Relaxed surfaces of Ta2Ni23In4CuTe4 (Amm2)

Miller indices refer to the conventional cell with roughly a = 5.3 Å, b = 5.3 Å, c = 33.8 Å. A slab's termination, or an adsorbate's site, needn't be the most stable one. Unless it was free, the lattice is the bulk crystal's, which may come from another functional.

A (102) slab (3 Cu, 12 In, 69 Ni, 6 Ta and 12 Te atoms), relaxed in r2SCAN with the first 42 atoms held:
102
Lattice="5.2807 0 0 2.6403 17.6795 0 0 0 29.6458" pbc="T T F"
Ni 3.96 12.486 11.788
Ni 6.602 12.486 11.788
Ni 2.64 0.225 12.102
In 5.281 0.259 12.113
Ni 2.64 10.344 12.503
In 5.281 10.308 12.491
Ni 3.966 15.765 12.822
Ni 6.595 15.765 12.822
Te 2.64 3.642 13.172
Ni 5.281 3.863 13.241
Ni 1.317 8.184 13.213
Ni 3.964 8.184 13.213
Ni 2.64 13.73 13.563
Ta 5.281 13.731 13.563
Ni 1.307 1.613 13.905
Ni 3.974 1.613 13.905
Te 5.281 6.253 13.99
Ni 3.96 11.696 14.312
Ni 6.602 11.696 14.312
Ni 2.64 17.116 14.623
In 5.281 17.183 14.644
In 2.64 9.516 15.011
Ni 5.281 9.554 15.023
Ni 3.966 14.979 15.333
Ni 6.595 14.979 15.333
Te 5.281 2.85 15.692
Cu 2.64 2.915 15.712
Ni 1.317 7.396 15.729
Ni 3.964 7.396 15.729
Ni 5.281 12.941 16.084
Ta 2.64 12.953 16.087
Ni 1.307 0.815 16.454
Ni 3.974 0.815 16.454
Te 2.64 5.479 16.515
Ni 3.96 10.908 16.829
Ni 6.602 10.908 16.829
Ni 5.281 16.326 17.144
In 2.64 16.36 17.154
In 5.281 8.729 17.533
Ni 2.64 8.765 17.544
Ni 3.966 14.187 17.863
Ni 6.595 14.187 17.863
In 5.281 11.999 7.322
Te 2.64 4.843 7.685
Ni 2.64 12.038 7.677
Ni 3.886 17.168 8.052
Ni 6.676 17.168 8.052
Ni 3.924 9.973 8.164
Ni 6.637 9.973 8.164
Ni 5.281 5.412 8.337
Te 5.281 7.945 8.617
Ni 2.64 15.177 8.628
Ta 5.281 15.249 8.694
Ni 1.234 3.199 8.918
Ni 4.047 3.199 8.918
Ni 3.992 13.214 9.318
Ni 6.569 13.214 9.318
In 2.64 1.133 9.487
Ni 5.281 1.051 9.595
Ni 5.281 11.137 9.998
In 2.64 11.057 10.058
Cu 2.64 4.648 10.445
Ni 3.989 16.554 10.365
Ni 6.572 16.554 10.365
Ni 4.024 8.951 10.587
Ni 6.538 8.951 10.587
Te 5.281 4.467 10.686
Ta 2.64 14.526 11.047
Ni 5.281 14.499 11.076
Ni 1.325 2.415 11.4
Ni 3.955 2.415 11.4
Te 2.64 7.116 11.402
Te 2.64 2.023 18.299
Ni 1.32 6.594 18.275
Ni 3.961 6.594 18.275
Ni 5.281 2.197 18.412
Ni 2.64 12.177 18.576
Ta 5.281 12.157 18.611
Ni 1.28 0.059 19.017
Ni 4.001 0.059 19.017
Te 5.281 4.616 19.017
Ni 3.934 10.116 19.284
Ni 6.627 10.116 19.284
In 5.281 15.619 19.582
Ni 2.64 15.556 19.653
Ni 5.281 7.93 20.058
In 2.64 7.871 20.185
Ni 3.933 13.468 20.349
Ni 6.628 13.468 20.349
Ni 1.28 5.749 20.711
Ni 4.001 5.749 20.711
Ta 2.64 11.43 20.949
Te 5.281 1.141 21
Ni 5.281 11.495 21.02
Cu 2.64 1.355 21.069
Ni 4.018 16.8 21.441
Ni 6.543 16.8 21.441
Ni 4.037 9.512 21.607
Ni 6.524 9.512 21.607
Te 2.64 4.02 21.787
Ni 5.281 14.715 21.972
In 2.64 14.771 22.294
